Relaxed surfaces of VAl3O6 (R3)

Miller indices refer to the conventional cell with roughly a = 4.8 Å, c = 13.3 Å. A slab's termination, or an adsorbate's site, needn't be the most stable one. Unless it was free, the lattice is the bulk crystal's, which may come from another functional.

A (0001) slab (18 Al, 36 O and 6 V atoms), relaxed in r2SCAN with the first 20 atoms held:
60
Lattice="4.8452 0 0 0 8.3921 0 0 0 27.2005" pbc="T T F"
V 0 2.797 11.668
V 2.423 6.993 11.668
O 1.442 0.085 12.503
O 4.05 1.207 12.503
O 1.775 2.904 12.503
O 3.865 4.281 12.503
O 1.628 5.403 12.503
O 4.197 7.1 12.503
Al 2.423 1.399 13.346
Al 0 5.595 13.346
Al 0 0 13.82
Al 2.423 4.196 13.82
O 3.165 0.078 14.651
O 0.908 1.416 14.651
O 3.195 2.702 14.651
O 0.742 4.274 14.651
O 3.33 5.612 14.651
O 0.773 6.898 14.651
Al 0 2.797 15.532
Al 2.423 6.993 15.532
V 2.399 4.166 7.635
V 4.822 8.362 7.635
O 1.727 0.055 8.12
O 3.951 1.491 8.119
O 1.568 2.666 8.117
O 4.15 4.251 8.12
O 1.528 5.687 8.119
O 3.99 6.862 8.117
Al 4.825 2.805 9.026
Al 2.402 7.001 9.026
Al 2.422 1.393 9.297
Al 0 5.589 9.297
O 0.756 1.481 10.259
O 3.311 2.804 10.251
O 0.764 4.116 10.252
O 3.179 5.677 10.259
O 0.889 7 10.251
O 3.187 8.312 10.252
Al 4.842 0.002 11.14
Al 2.419 4.199 11.14
V 2.423 1.409 16.015
V 0.001 5.605 16.015
O 4.172 1.506 16.906
O 1.459 2.876 16.91
O 4.039 4.044 16.903
O 1.749 5.702 16.906
O 3.881 7.072 16.91
O 1.617 8.24 16.903
Al 4.84 0.015 17.928
Al 2.417 4.211 17.928
Al 4.843 2.811 18.18
Al 2.42 7.007 18.18
O 0.725 1.376 19.04
O 3.233 2.897 19.033
O 0.872 4.164 19.033
O 3.148 5.572 19.04
O 0.81 7.093 19.033
O 3.294 8.36 19.033
Al 2.417 1.415 19.148
Al 4.839 5.61 19.148

A (01-12) slab (12 Al, 24 O and 4 V atoms), relaxed in r2SCAN with the first 17 atoms held:
40
Lattice="4.8452 0 0 0 5.2041 0 0 0 27.3875" pbc="T T F"
O 4.05 4.468 10.924
Al 2.423 0.078 11.216
Al 0 2.674 11.211
O 0.908 1.188 11.902
O 1.442 3.865 11.87
V 2.423 2.364 12.673
Al 0 4.931 12.65
O 3.165 0.469 13.031
O 4.197 3.125 13.031
O 0.773 4.828 14.357
O 1.628 2.213 14.462
Al 2.423 0.418 14.75
Al 0 3.027 14.754
O 3.865 1.609 15.408
O 3.33 4.137 15.441
V 0 0.109 16.211
Al 2.423 2.675 16.188
O 1.544 1.416 7.4
O 0.756 4.018 7.392
Al 0.084 2.343 7.795
Al 2.233 4.957 7.803
O 3.823 0.892 8.189
O 3.285 3.427 8.236
Al 2.394 1.979 9.063
V 4.764 4.615 9.062
O 1.767 0.172 9.535
O 0.717 2.706 9.53
O 3.199 1.885 10.78
O 1.764 0.882 16.596
O 0.754 3.417 16.598
O 3.196 2.599 17.896
O 4.023 5.173 17.933
Al 2.395 0.795 18.338
Al 0.024 3.349 18.319
O 0.903 1.875 19.06
O 1.429 4.569 19.058
Al 4.732 0.399 19.572
V 2.574 3.023 19.776
O 3.218 1.234 20.048
O 4.149 3.915 20.071

A (01-15) slab (30 Al, 60 O and 10 V atoms), relaxed in r2SCAN with the first 40 atoms held:
100
Lattice="8.6043 0 0 2.7283 9.2983 0 0 0 25.5217" pbc="T T F"
O 3.752 2.099 10.649
O 5.116 6.748 10.649
Al 8.438 0.049 11.041
O 7.975 4.288 11.029
Al 9.802 4.698 11.041
O 9.339 8.937 11.029
Al 5.291 0.972 11.078
Al 6.655 5.621 11.078
O 1.731 0.32 11.551
O 3.095 4.969 11.551
O 6.251 2.442 11.741
O 7.616 7.091 11.741
O 1.554 3.09 12.147
O 2.918 7.739 12.147
Al 2.776 1.71 12.163
V 8.251 2.628 12.229
Al 4.14 6.359 12.163
V 9.615 7.278 12.229
O 4.283 0.463 12.576
O 5.647 5.112 12.576
O 8.263 0.775 12.879
O 9.628 5.424 12.879
O 3.882 2.964 13.259
Al 5.71 3.374 13.272
Al 2.563 4.297 13.309
O 5.246 7.614 13.259
Al 7.074 8.023 13.272
Al 3.927 8.947 13.309
O 7.607 3.646 13.781
O 8.971 8.295 13.781
O 2.159 1.118 13.971
O 3.523 5.767 13.971
Al 7.287 0.386 14.394
O 6.065 1.766 14.377
Al 8.652 5.036 14.394
O 7.43 6.416 14.377
V 4.158 1.305 14.459
V 5.522 5.954 14.459
O 1.555 3.788 14.806
O 2.919 8.437 14.806
O 4.785 0.78 7.237
O 6.149 5.429 7.237
O 8.492 0.99 7.564
O 9.856 5.639 7.564
V 6.468 0.556 7.787
V 7.833 5.205 7.787
Al 2.482 4.504 8.017
Al 3.847 9.153 8.017
O 3.693 3.246 8.155
O 5.057 7.895 8.155
O 7.905 3.419 8.435
O 9.27 8.068 8.435
O 2.134 1.133 8.735
Al 4.009 1.515 8.669
O 3.498 5.782 8.735
Al 5.373 6.164 8.669
Al 9.25 2.283 8.878
Al 10.615 6.932 8.878
O 5.854 1.685 9.33
O 7.218 6.334 9.33
O 1.682 3.763 9.506
O 3.046 8.412 9.506
Al 6.877 3.052 9.922
O 5.671 4.427 9.891
Al 8.241 7.701 9.922
O 7.035 9.076 9.891
V 3.849 3.969 10.024
V 5.213 8.618 10.024
O 8.368 1.759 10.357
O 9.732 6.408 10.357
O 5.48 4.108 15.083
O 6.844 8.757 15.083
Al 1.513 2.142 15.448
Al 2.877 6.791 15.448
O 8.382 1.596 15.537
O 9.747 6.245 15.537
Al 7.106 2.972 15.554
Al 8.47 7.621 15.554
O 3.494 2.152 16.029
O 4.858 6.801 16.029
O 7.93 4.466 16.208
O 9.294 9.116 16.208
Al 4.603 3.485 16.497
Al 5.967 8.134 16.497
O 6.052 2.59 16.997
V 9.879 4.514 17.017
O 7.416 7.239 16.997
V 11.244 9.163 17.017
O 3.431 4.62 17.138
O 4.795 9.269 17.138
O 1.532 2.583 17.315
O 2.896 7.232 17.315
Al 2.878 1.441 17.636
Al 4.242 6.09 17.636
Al 6.043 0.928 17.668
Al 7.407 5.578 17.668
O 4.392 0.897 18.247
O 5.756 5.546 18.248
O 7.628 0.638 18.361
O 8.992 5.287 18.361

A (2-1-13) slab (30 Al, 60 O and 10 V atoms), relaxed in r2SCAN with the first 32 atoms held:
100
Lattice="8.3921 0 0 -2.7974 10.0253 0 0 0 24.9108" pbc="T T F"
O 5.69 1.793 10.503
O 4.292 6.806 10.503
O 2.78 1.728 10.621
O 1.381 6.741 10.621
V 1.399 4.778 11.268
V 0 9.791 11.268
Al 5.595 0.225 11.522
Al 4.196 5.237 11.522
O 4.111 3.351 12.128
O 2.712 8.363 12.128
Al 0 1.723 12.349
O 7.185 3.261 12.29
Al -1.399 6.736 12.349
O 5.787 8.274 12.29
O 1.292 3.19 12.419
O -0.107 8.203 12.419
O 1.494 0.623 12.624
O 4.118 0.637 12.597
Al 2.797 2.139 12.578
O 0.096 5.635 12.624
O 2.72 5.65 12.597
Al 1.399 7.151 12.578
O 6.976 0.557 12.742
O 5.577 5.57 12.742
V 5.595 3.607 13.389
V 4.196 8.62 13.389
Al 0 4.066 13.643
Al -1.399 9.079 13.643
O -0.085 2.18 14.249
O -1.484 7.193 14.249
O 2.989 2.09 14.411
O 1.591 7.103 14.411
O 5.549 0.593 7.873
Al 5.467 2.301 7.908
O 4.151 5.606 7.873
Al 4.069 7.314 7.908
O 0.311 0.513 8.072
O 2.759 0.455 8.146
O -1.088 5.526 8.072
O 1.36 5.468 8.146
O 1.509 3.05 8.246
O 0.11 8.063 8.246
O 7.062 2.862 8.253
Al 0.072 4.115 8.289
O 5.663 7.874 8.253
Al -1.326 9.128 8.289
O 4.074 3.059 8.423
Al 2.792 4.423 8.417
O 2.675 8.072 8.423
Al 1.393 9.435 8.417
V 7.208 0.825 9.078
Al 1.607 1.51 9.122
V 5.809 5.838 9.078
Al 0.209 6.523 9.122
O -0.059 4.395 10.08
O -1.458 9.407 10.08
O 3.016 4.44 10.218
O 1.617 9.452 10.218
Al 4.186 2.916 10.309
O 5.532 4.306 10.308
Al 2.787 7.929 10.309
O 4.133 9.319 10.308
O -0.095 1.778 10.438
O -1.494 6.791 10.438
Al 7.007 3.236 10.518
Al 5.608 8.249 10.518
Al 4.182 0.587 14.423
Al 2.783 5.599 14.423
O 5.479 2.025 14.553
O 4.08 7.038 14.554
Al 6.984 0.967 14.658
O 4.267 4.492 14.709
O 6.912 4.491 14.67
Al 5.586 5.98 14.658
O 2.869 9.505 14.708
O 5.513 9.503 14.67
O 1.381 4.438 14.795
O -0.018 9.45 14.794
V 1.312 2.375 15.734
V -0.087 7.387 15.735
Al 4.097 2.961 15.755
Al 2.698 7.974 15.755
O 7.171 0.807 16.496
O 4.092 1.062 16.511
Al 6.996 4.423 16.494
O 5.773 5.82 16.496
O 2.693 6.075 16.511
Al 5.598 9.436 16.493
Al 1.386 4.762 16.612
Al -0.014 9.775 16.612
O 1.334 0.836 16.699
O 2.622 3.398 16.724
O -0.064 5.851 16.698
O 1.223 8.411 16.724
O 5.578 3.277 16.95
O 0.078 3.458 16.879
O 4.18 8.29 16.95
O -1.321 8.469 16.877
V 5.749 1.477 17.4
V 4.351 6.49 17.4
